Relaxed surfaces of Hf3UC4 (Cmmm)

Miller indices refer to the conventional cell with roughly a = 6.7 Å, b = 9.4 Å, c = 3.3 Å. A slab's termination, or an adsorbate's site, needn't be the most stable one. Unless it was free, the lattice is the bulk crystal's, which may come from another functional.

A (201) slab (40 C, 30 Hf and 10 U atoms), relaxed in r2SCAN:
80
Lattice="6.6842 0 0 0.0468 13.3732 0 0 0 24.9415" pbc="T T F"
U 3.366 3.357 7.575
U 3.39 10.044 7.575
C 5.014 1.683 7.758
C 1.698 5.013 7.758
C 5.045 5.032 7.793
Hf 6.69 6.671 7.846
C 5.038 8.369 7.758
C 1.722 11.699 7.758
C 5.069 11.718 7.793
Hf 6.714 13.358 7.846
C 1.675 1.67 7.855
Hf 6.675 3.384 7.911
Hf 3.404 6.667 7.909
C 1.698 8.356 7.855
Hf 6.698 10.07 7.911
Hf 3.427 13.353 7.909
C 3.353 0.01 10.092
U 1.686 1.682 10.126
Hf 5.003 1.711 10.137
C 0.02 3.356 10.092
C 3.36 3.352 10.065
Hf 1.727 5.001 10.137
Hf 5.022 5.007 10.13
C 3.376 6.697 10.092
C 6.698 6.679 10.055
U 1.709 8.369 10.126
Hf 5.026 8.398 10.137
C 0.044 10.043 10.092
C 3.383 10.038 10.065
Hf 1.751 11.687 10.137
Hf 5.045 11.694 10.13
C 6.721 13.366 10.055
C 5.041 5.028 12.43
C 5.065 11.715 12.43
U 0.03 0.032 12.471
Hf 3.372 0.032 12.471
C 1.725 1.722 12.511
C 5.055 1.698 12.471
Hf 0.041 3.375 12.471
Hf 3.383 3.375 12.471
C 1.712 5.053 12.471
U 0.053 6.718 12.471
Hf 3.395 6.718 12.471
C 1.749 8.409 12.511
C 5.078 8.384 12.471
Hf 0.065 10.062 12.471
Hf 3.407 10.062 12.471
C 1.735 11.739 12.471
C 3.39 0.053 14.85
Hf 1.745 1.743 14.812
Hf 5.039 1.749 14.804
C 0.062 3.394 14.849
Hf 1.764 5.039 14.804
U 5.081 5.068 14.815
C 3.414 6.74 14.85
Hf 1.768 8.43 14.812
Hf 5.063 8.436 14.804
C 0.086 10.081 14.849
Hf 1.787 11.726 14.804
U 5.104 11.755 14.815
C 0.069 0.071 14.887
C 3.407 3.398 14.877
C 0.092 6.758 14.887
C 3.43 10.085 14.877
Hf 3.363 0.083 17.032
Hf 0.092 3.366 17.031
Hf 3.386 6.77 17.032
Hf 0.115 10.053 17.031
Hf 0.076 0.079 17.095
C 1.721 1.719 17.149
C 5.092 5.081 17.087
Hf 0.1 6.766 17.095
C 1.745 8.405 17.149
C 5.116 11.767 17.087
C 5.068 1.738 17.183
C 1.752 5.068 17.183
C 5.092 8.424 17.183
C 1.776 11.754 17.183
U 3.4 3.393 17.367
U 3.424 10.08 17.367

A (010) slab (24 C, 18 Hf and 6 U atoms), relaxed in r2SCAN with the first 16 atoms held:
48
Lattice="3.3332 0 0 0 13.4555 0 0 0 27.2405" pbc="T T F"
C 0 3.365 12.429
C 0 10.093 12.429
C 0 0.001 12.474
Hf 1.667 1.683 12.452
Hf 1.667 5.047 12.452
C 0 6.729 12.474
Hf 1.667 8.411 12.452
Hf 1.667 11.775 12.452
U 0 0.002 14.811
C 1.667 1.72 14.811
Hf 0 3.366 14.811
C 1.667 5.012 14.811
U 0 6.73 14.811
C 1.667 8.448 14.811
Hf 0 10.094 14.811
C 1.667 11.74 14.811
C 0 0 7.742
C 0 6.728 7.742
Hf 1.667 1.616 7.832
Hf 1.667 5.112 7.832
Hf 1.667 8.344 7.832
Hf 1.667 11.84 7.832
C 0 3.363 7.853
C 0 10.091 7.853
Hf 0 0.001 10.136
C 1.667 1.634 10.066
U 0 3.364 10.099
C 1.667 5.095 10.066
Hf 0 6.729 10.136
C 1.667 8.362 10.066
U 0 10.092 10.099
C 1.667 11.822 10.066
Hf 1.667 1.737 17.149
Hf 1.667 5.002 17.148
Hf 1.667 8.465 17.149
Hf 1.667 11.73 17.148
C 0 0.004 17.158
C 0 3.367 17.241
C 0 6.732 17.158
C 0 10.095 17.241
Hf 0 0.005 19.337
Hf 0 6.732 19.337
C 1.667 1.642 19.451
C 1.667 5.098 19.452
C 1.667 8.37 19.451
C 1.667 11.826 19.452
U 0 3.371 19.642
U 0 10.098 19.642
